Relaxed structures from a DFT study of Nb in place of Ta at the 180° domain wall on (11-20) in R3c LiTaO3

They can include metastable forms and reference structures, such as a clean host or a free molecule. Learned potentials proposed many of the starting structures, and made any amorphous part.

The defect with the wall at one place (Li44NbO132Ta43), relaxed in r2SCAN+rVV10:
220
Lattice="9.1771 2.954 0 -9.1771 5.908 0 4.5895 1.4774 28.1555" pbc="T T T"
O -1.552 2.267 0.306
O 3.031 4.876 0.337
O -6.141 5.221 0.306
O -1.558 7.83 0.337
O 3.128 2.047 0.645
O -1.461 5.001 0.645
Ta 1.843 0.616 1.283
Ta -2.745 3.569 1.283
Li 0.228 3.585 1.306
Ta 4.133 3.58 1.274
Li 7.084 3.583 1.305
Li -4.361 6.539 1.306
Ta -0.455 6.535 1.274
Li 2.496 6.537 1.304
O 5.421 4.999 1.933
O 0.833 7.953 1.933
O 5.416 2.293 2.216
O 0.827 5.247 2.216
O 0.838 1.936 2.27
O -3.751 4.89 2.27
O -1.451 3.397 2.836
O -6.039 6.352 2.836
O 3.14 3.765 2.933
O -1.448 6.719 2.933
O 7.724 3.513 3.19
O 3.135 6.468 3.19
Ta -0.481 2.065 3.841
Li 2.511 2.088 3.838
Ta 6.401 2.065 3.846
Ta -5.07 5.02 3.84
Li -2.077 5.042 3.837
Ta 1.812 5.019 3.845
Li 4.788 5.017 3.843
Li 0.2 7.971 3.843
O 0.846 3.506 4.496
O -3.742 6.46 4.496
O 0.848 0.798 4.752
O 5.447 3.402 4.846
O -3.741 3.752 4.75
O 0.859 6.356 4.846
O 3.15 4.883 5.408
O -1.439 7.837 5.408
O -1.443 2.281 5.483
O -6.032 5.235 5.483
O 3.144 2.031 5.748
O -1.445 4.985 5.747
Ta 1.807 0.598 6.402
Ta -2.783 3.552 6.399
Li 0.2 3.554 6.4
Ta 4.104 3.551 6.397
Li 7.078 3.554 6.396
Li -4.39 6.509 6.401
Ta -0.485 6.505 6.398
Li 2.489 6.508 6.396
O 5.442 4.987 7.053
O 0.853 7.94 7.053
O 5.441 2.275 7.314
O 0.852 5.229 7.314
O 0.852 1.926 7.396
O -3.737 4.88 7.395
O -1.443 3.404 7.962
O 3.147 3.753 8.043
O -6.031 6.356 7.963
O -1.442 6.706 8.043
O 7.735 3.51 8.304
O 3.147 6.464 8.305
Ta -0.492 2.077 8.955
Li 2.494 2.079 8.954
Ta 6.397 2.073 8.96
Ta -5.075 5.028 8.956
Li -2.095 5.031 8.957
Ta 1.809 5.027 8.96
Li 4.784 5.03 8.963
Li 0.192 7.982 8.96
O 0.851 3.506 9.609
O -3.738 6.462 9.61
O 5.444 3.406 9.949
O 10.027 3.755 9.873
O 0.857 6.36 9.949
O 5.44 6.712 9.874
O 3.154 4.877 10.51
O -1.434 7.832 10.51
O 7.734 5.228 10.606
O 3.145 8.183 10.608
O 3.14 2.027 10.862
O -1.444 4.981 10.86
Ta 4.107 3.542 11.513
Li 7.081 3.539 11.513
Ta 10.988 3.542 11.508
Li 0.214 3.564 11.518
Li -4.368 6.514 11.524
Ta -0.482 6.495 11.512
Li 2.49 6.493 11.51
Ta 6.4 6.499 11.52
O 5.429 4.99 12.167
O 0.845 7.944 12.167
O 5.435 2.287 12.423
O 0.849 5.242 12.424
O 0.848 1.919 12.522
O -3.736 4.876 12.52
O -1.454 3.411 13.087
O 3.121 3.769 13.142
O -6.041 6.366 13.091
O -1.467 6.722 13.142
O 7.718 3.52 13.42
O 3.13 6.475 13.42
Li -2.099 5.059 14.05
Li 2.516 2.106 14.054
Ta 6.421 2.091 14.086
Ta 1.831 5.044 14.088
Ta 8.72 5.035 14.068
Li 4.789 5.063 14.054
Li 0.198 8.012 14.053
Nb 4.114 7.993 14.072
O 0.834 3.522 14.715
O -3.75 6.478 14.716
O 5.328 3.4 15.02
O 9.925 3.744 15.049
O 0.742 6.355 15.02
O 5.336 6.697 15.052
O 3.058 4.854 15.658
O 7.651 5.194 15.694
O -1.529 7.809 15.66
O 3.056 8.146 15.698
O 2.963 2.117 16.002
O -1.625 5.072 16.001
Ta 4.248 3.55 16.639
Ta -0.343 6.505 16.638
Ta 6.545 6.493 16.626
Ta 1.952 9.451 16.634
Li 1.272 3.534 16.668
Li 8.178 3.533 16.664
Li -3.32 6.484 16.665
Li 3.598 6.486 16.663
O 5.258 5.074 17.29
O 0.668 8.029 17.291
O 5.251 2.228 17.625
O 9.852 4.825 17.575
O 0.662 5.183 17.625
O 5.264 7.777 17.574
O 2.949 3.724 18.189
O -1.638 6.678 18.19
O 7.54 6.307 18.291
O 2.952 9.263 18.292
O 7.543 3.606 18.549
O 2.954 6.561 18.548
Li 3.579 2.081 19.194
Li -1.011 5.034 19.192
Ta 1.979 5.056 19.197
Li 5.885 5.054 19.198
Ta 8.863 5.056 19.204
Ta -2.609 8.009 19.198
Li 1.296 8.007 19.2
Ta 4.277 8.008 19.202
O 0.657 3.611 19.854
O -3.931 6.565 19.853
O 5.239 3.366 20.105
O 0.65 6.32 20.105
O 9.82 3.717 20.207
O 5.233 6.671 20.207
O 2.948 4.839 20.834
O 7.532 5.188 20.77
O -1.641 7.793 20.835
O 2.943 8.142 20.769
O 2.946 2.13 21.101
O -1.643 5.084 21.102
Li 1.31 3.563 21.761
Ta 4.28 3.567 21.759
Li 8.193 3.563 21.752
Li -3.279 6.517 21.761
Ta -0.308 6.521 21.76
Li 3.603 6.517 21.752
Ta 6.574 6.522 21.753
Ta 1.986 9.475 21.752
O 5.24 5.084 22.411
O 0.651 8.038 22.411
O 5.238 2.234 22.743
O 9.831 4.839 22.678
O 0.649 5.188 22.744
O 5.242 7.793 22.678
O 2.938 3.717 23.306
O -1.651 6.671 23.306
O 7.533 6.321 23.408
O 2.944 9.274 23.407
O 7.54 3.611 23.659
O 2.951 6.565 23.659
Li 3.591 2.1 24.312
Li 5.873 5.034 24.319
Li -0.998 5.054 24.313
Ta 1.983 5.055 24.31
Ta 8.862 5.056 24.315
Ta -2.606 8.009 24.31
Li 1.284 7.988 24.319
Ta 4.273 8.01 24.315
O 0.66 3.606 24.965
O -3.929 6.561 24.965
O 5.244 3.354 25.221
O 0.656 6.308 25.221
O 9.832 3.723 25.322
O 5.243 6.677 25.322
O 2.969 4.825 25.939
O 7.544 5.182 25.887
O -1.619 7.779 25.939
O 2.956 8.136 25.887
O 12.14 5.074 26.223
O 7.551 8.028 26.222
Li 8.157 3.535 26.849
Li 3.569 6.489 26.849
Li 1.298 3.535 26.851
Ta 4.25 3.539 26.882
Li -3.29 6.489 26.85
Ta -0.338 6.493 26.882
Ta 6.54 6.505 26.871
Ta 1.951 9.458 26.872
O 5.256 5.071 27.511
O 0.667 8.025 27.511
O 5.353 2.243 27.818
O 9.937 4.852 27.85
O 0.765 5.197 27.818
O 5.348 7.806 27.85

The defect with the wall at one place (Li44NbO132Ta43), relaxed in r2SCAN+rVV10:
220
Lattice="9.1771 2.954 0 -9.1771 5.908 0 4.5895 1.4774 28.1555" pbc="T T T"
O -1.553 2.267 0.307
O 3.031 4.875 0.335
O -6.141 5.221 0.307
O -1.557 7.829 0.336
O 3.128 2.047 0.645
O -1.46 5.001 0.645
Ta 1.842 0.616 1.282
Ta -2.746 3.57 1.282
Li 0.226 3.584 1.306
Ta 4.133 3.58 1.275
Li 7.087 3.584 1.305
Li -4.362 6.538 1.306
Ta -0.455 6.534 1.275
Li 2.498 6.538 1.305
O 5.421 4.999 1.933
O 0.833 7.953 1.933
O 5.416 2.293 2.215
O 0.827 5.247 2.215
O 0.839 1.937 2.27
O -3.75 4.891 2.27
O -1.45 3.397 2.836
O -6.039 6.352 2.835
O 3.14 3.765 2.934
O -1.448 6.719 2.933
O 7.724 3.513 3.191
O 3.135 6.468 3.191
Ta -0.481 2.065 3.84
Li 2.51 2.087 3.838
Ta 6.4 2.066 3.846
Ta -5.07 5.02 3.84
Li -2.079 5.041 3.837
Ta 1.811 5.02 3.846
Li 4.79 5.018 3.842
Li 0.202 7.973 3.843
O 0.846 3.506 4.496
O -3.743 6.46 4.496
O -3.74 3.751 4.749
O 0.85 0.798 4.75
O 5.446 3.401 4.847
O 0.857 6.356 4.847
O 3.148 4.885 5.41
O -1.441 7.838 5.41
O -1.443 2.281 5.481
O -6.031 5.235 5.481
O 3.145 2.033 5.747
O -1.445 4.987 5.746
Ta 1.807 0.599 6.402
Ta -2.783 3.553 6.399
Li 0.196 3.552 6.401
Ta 4.102 3.553 6.398
Li 7.078 3.557 6.397
Li -4.394 6.507 6.402
Ta -0.487 6.507 6.398
Li 2.49 6.511 6.397
O 5.443 4.986 7.052
O 0.854 7.939 7.052
O 5.438 2.275 7.317
O 0.849 5.229 7.317
O 0.854 1.926 7.392
O -3.736 4.88 7.391
O -1.44 3.404 7.957
O 3.15 3.754 8.047
O -6.028 6.355 7.959
O -1.439 6.708 8.048
O 7.734 3.506 8.306
O 3.147 6.46 8.307
Ta -0.493 2.076 8.957
Li 2.497 2.077 8.954
Ta 6.395 2.073 8.959
Ta -5.075 5.026 8.958
Li -2.092 5.029 8.958
Ta 1.806 5.026 8.958
Li 4.792 5.029 8.96
Li 0.199 7.981 8.957
O 0.853 3.504 9.608
O -3.735 6.459 9.61
O 10.031 3.751 9.865
O 5.445 6.708 9.867
O 5.444 3.401 9.958
O 0.857 6.355 9.959
O 3.148 4.878 10.523
O -1.439 7.833 10.523
O 7.735 5.227 10.598
O 3.146 8.184 10.601
O 3.148 2.03 10.864
O -1.435 4.983 10.863
Li 0.192 3.556 11.519
Ta 4.103 3.552 11.517
Li 7.078 3.552 11.514
Ta 10.981 3.554 11.509
Li -4.389 6.506 11.524
Ta -0.487 6.505 11.516
Li 2.485 6.505 11.508
Ta 6.393 6.511 11.521
O 5.438 4.986 12.169
O 0.854 7.94 12.169
O 5.439 2.279 12.435
O 0.854 5.235 12.436
O 0.857 1.929 12.507
O -3.726 4.887 12.503
O -1.434 3.399 13.068
O -6.023 6.356 13.072
O 3.143 3.751 13.167
O -1.443 6.705 13.166
O 7.731 3.504 13.417
O 3.143 6.46 13.414
Li 2.491 2.062 14.076
Li -2.122 5.016 14.072
Ta 1.808 5.008 14.08
Li 4.808 5.044 14.078
Ta 8.69 5.013 14.067
Ta -2.779 7.964 14.078
Li 0.214 7.993 14.078
Nb 4.079 7.97 14.07
O 0.841 3.511 14.73
O -3.74 6.468 14.731
O 10.028 3.765 14.982
O 5.442 6.715 14.98
O 5.435 3.398 15.08
O 0.85 6.353 15.08
O 3.136 4.891 15.642
O -1.45 7.847 15.644
O 7.713 5.244 15.702
O 3.123 8.197 15.701
O 3.128 2.042 15.982
O -1.459 4.998 15.982
Li 0.191 3.584 16.614
Ta 4.14 3.568 16.631
Li 7.111 3.583 16.609
Ta 11.009 3.588 16.648
Li -4.385 6.534 16.606
Ta -0.452 6.523 16.63
Li 2.514 6.532 16.611
Ta 6.424 6.532 16.633
O 5.423 5 17.271
O 0.836 7.957 17.27
O 5.331 2.267 17.607
O 9.914 4.878 17.581
O 0.745 5.222 17.606
O 5.327 7.828 17.579
O 3.058 3.721 18.249
O 7.644 6.329 18.222
O -1.53 6.676 18.249
O 3.055 9.284 18.221
O 7.55 3.595 18.561
O 2.962 6.549 18.561
Li 3.594 2.061 19.22
Li -0.999 5.016 19.218
Ta 1.954 5.016 19.189
Li 5.852 5.01 19.22
Ta 8.824 5.032 19.203
Ta -2.635 7.971 19.19
Li 1.268 7.963 19.222
Ta 4.245 7.981 19.195
O 0.67 3.596 19.85
O -3.918 6.549 19.847
O 5.261 3.347 20.129
O 0.672 6.301 20.129
O 9.839 3.707 20.188
O 5.251 6.66 20.188
O 2.954 4.832 20.845
O 7.539 5.198 20.756
O -1.636 7.786 20.845
O 2.952 8.153 20.751
O 2.954 2.126 21.103
O -1.636 5.08 21.104
Li 3.579 6.511 21.75
Li 1.304 3.575 21.761
Ta 4.274 3.578 21.763
Li 8.171 3.554 21.752
Li -3.286 6.529 21.76
Ta -0.314 6.531 21.763
Ta 6.565 6.534 21.756
Ta 1.978 9.486 21.751
O 5.247 5.086 22.414
O 0.659 8.039 22.412
O 9.831 4.839 22.67
O 5.242 7.793 22.67
O 5.232 2.235 22.755
O 0.644 5.189 22.756
O 2.938 3.712 23.314
O -1.651 6.666 23.315
O 7.536 6.316 23.401
O 2.947 9.269 23.399
O 7.542 3.609 23.658
O 2.953 6.562 23.657
Li 3.597 2.097 24.309
Li 5.876 5.033 24.32
Li -0.991 5.052 24.311
Ta 1.98 5.054 24.308
Ta 8.861 5.055 24.317
Ta -2.609 8.008 24.307
Li 1.287 7.988 24.319
Ta 4.27 8.01 24.317
O 0.659 3.603 24.967
O -3.93 6.557 24.966
O 5.247 3.356 25.225
O 0.659 6.31 25.225
O 9.835 3.721 25.318
O 5.246 6.676 25.318
O 2.966 4.825 25.941
O 7.545 5.183 25.883
O -1.623 7.779 25.941
O 2.956 8.137 25.883
O 12.141 5.073 26.222
O 7.553 8.027 26.221
Li 8.151 3.534 26.849
Li 3.563 6.487 26.849
Li 1.297 3.538 26.851
Ta 4.248 3.541 26.88
Li -3.291 6.492 26.851
Ta -0.341 6.495 26.881
Ta 6.538 6.506 26.872
Ta 1.95 9.46 26.873
O 5.256 5.072 27.51
O 0.668 8.027 27.51
O 5.351 2.244 27.82
O 9.937 4.853 27.849
O 0.763 5.198 27.82
O 5.349 7.806 27.848
